Relaxed surfaces of WO3 (R3)

Miller indices refer to the conventional cell with roughly a = 7.3 Å, c = 17.8 Å. A slab's termination, or an adsorbate's site, needn't be the most stable one. Unless it was free, the lattice is the bulk crystal's, which may come from another functional.

A (10-11) slab (24 O and 8 W atoms), relaxed in r2SCAN+U with the first 13 atoms held:
32
Lattice="7.264 0 0 -3.6265 6.294 0 0 0 26.6717" pbc="T T F"
O 0.48 3.877 11.149
O 3.135 3.906 11.137
O 1.819 1.592 11.188
W 1.647 5.239 11.331
W 3.506 2.172 11.56
W -0.079 1.982 11.711
O 4.111 0.268 11.808
O 6.77 0.235 11.863
O 5.458 2.547 11.879
O 3.166 2.404 13.336
O 1.839 4.704 13.305
O 0.518 2.374 13.367
W 1.881 3.38 14.529
O 5.549 1.286 7.121
W 5.501 1.163 8.819
O 4.051 1.932 9.53
O 1.818 5.716 9.474
O -0.335 1.902 9.599
O 1.884 1.474 15.405
O 0.531 3.86 15.545
O 3.22 3.884 15.536
W 1.885 1.056 17.136
O -1.752 3.628 17.329
O -3.017 5.944 17.337
O -0.478 5.94 17.339
O 0.6 2.247 17.738
O 3.165 2.252 17.733
W 0.017 4.143 17.845
W 3.741 4.155 17.845
O 1.881 4.564 17.757
O -0.204 4.247 19.51
O 3.965 4.259 19.509

A (10-11) slab (24 O and 8 W atoms), relaxed in r2SCAN+U with the first 13 atoms held:
32
Lattice="7.264 0 0 -3.6265 6.294 0 0 0 25.1772" pbc="T T F"
W 5.507 1.284 10.761
O 1.821 5.817 11.8
O -0.45 1.837 11.872
O 4.155 1.847 11.851
O 0.48 3.877 13.317
O 3.135 3.906 13.305
O 1.819 1.592 13.356
W 1.647 5.239 13.499
W 3.506 2.172 13.728
W -0.079 1.982 13.879
O 6.77 0.235 14.03
O 4.111 0.268 13.975
O 5.458 2.547 14.047
O 3.942 4.641 7.02
O -0.665 1.678 7.14
O 3.873 1.773 7.316
O 1.578 5.773 7.306
W 5.061 3.233 7.593
O -0.775 4.514 7.73
W 7.089 0.096 7.765
O 1.655 0.45 7.759
W -0.075 6.272 7.938
O 5.485 2.485 9.392
O 6.726 0.119 9.494
O 3.931 0.208 9.616
O 1.774 4.764 15.43
O 0.499 2.38 15.47
O 3.208 2.367 15.519
W 2.224 3.534 16.726
O 3.503 4.27 17.546
O 1.618 2.064 17.88
O 0.92 3.291 18.098

A (10-14) slab (36 O and 12 W atoms), relaxed in r2SCAN+U with the first 21 atoms held:
48
Lattice="7.2695 0 0 0 10.2768 0 0 0 25.6741" pbc="T T F"
O 2.315 6.379 11.04
O 4.993 6.433 11.002
O 1.301 8.951 11.038
O 5.924 9.014 10.994
W 0 0.085 11.644
W 3.868 5.156 11.598
O 1.315 1.3 11.986
O 5.923 1.256 12.017
O 5 3.816 12.011
O 2.313 3.879 11.967
O 3.591 1.947 13.332
W 1.725 2.784 13.273
O 7.231 3.158 13.315
O 3.679 5.712 13.325
O 0.031 9.672 13.331
W 5.311 2.455 13.506
O 1.358 1.291 14.634
O 2.29 3.871 14.626
O 5.949 1.237 14.672
O 4.936 3.809 14.67
W 0.233 0.014 15.23
O 0.156 0.742 6.74
O 3.633 4.416 6.712
W 3.634 5.373 8.121
W 0.075 10.051 8.138
O 2.155 6.412 8.303
O 5.057 6.507 8.251
O 1.469 8.922 8.302
O 5.827 9.013 8.266
O 0.045 0.737 9.643
O 3.7 4.399 9.618
O 7.209 7.106 9.705
O 3.592 8.265 9.721
W 5.328 7.838 9.759
W 1.666 7.591 9.897
O 1.434 8.867 15.427
O 5.973 8.957 15.434
W 3.65 4.504 15.969
O 3.614 7.811 16.227
O 7.262 6.889 16.338
O 4.947 5.69 16.479
O 2.297 5.625 16.582
W 1.762 7.453 16.641
W 5.466 7.612 16.553
O 0.104 0.487 16.861
O 3.678 3.285 17.125
O 5.588 8.157 18.141
O 1.679 7.997 18.23

A (11-20) slab (36 O and 12 W atoms), relaxed in r2SCAN+U with the first 20 atoms held:
48
Lattice="7.264 0 0 -0.011 10.2768 0 0 0 25.6708" pbc="T T F"
O 3.158 1.248 11.005
O 0.502 1.264 11.031
O 4.076 9.025 11.006
O 6.735 9.021 11.03
W 1.99 2.465 11.643
W 5.384 7.932 11.594
O 0.494 3.825 11.954
O 3.153 3.82 12.018
O 4.098 6.447 12.004
O 6.746 6.44 11.961
W 0.079 5.164 13.087
O 5.445 4.543 13.288
W 3.758 5.232 13.319
O 1.806 5.722 13.275
O 1.817 1.956 13.364
O 5.425 8.306 13.358
O 0.45 3.887 14.641
O 6.784 6.386 14.64
O 3.109 3.882 14.665
O 4.129 6.403 14.666
O 1.727 3.397 6.728
O 5.497 6.904 6.728
W 1.774 2.399 8.107
W 5.461 7.908 8.105
O 3.247 1.297 8.23
O 3.996 9.03 8.229
O 0.335 1.276 8.288
O 6.897 9.005 8.273
O 1.826 3.326 9.602
O 5.416 6.992 9.618
W 3.737 0.056 9.676
O 5.458 0.564 9.665
O 1.825 9.707 9.65
W 0.131 0.005 9.812
W 1.777 3.086 15.726
W 5.562 7.258 15.782
O 0.517 1.72 16.146
O 3.108 1.712 16.106
O 4.195 8.566 16.063
O 6.814 8.541 16.232
O 5.49 0.462 16.361
O 1.816 9.78 16.359
W 3.644 0.009 16.702
W 0.034 0.038 16.79
O 1.784 4.044 17.114
O 5.494 6.278 17.15
O 3.648 0.006 18.384
O 0.052 0.088 18.471
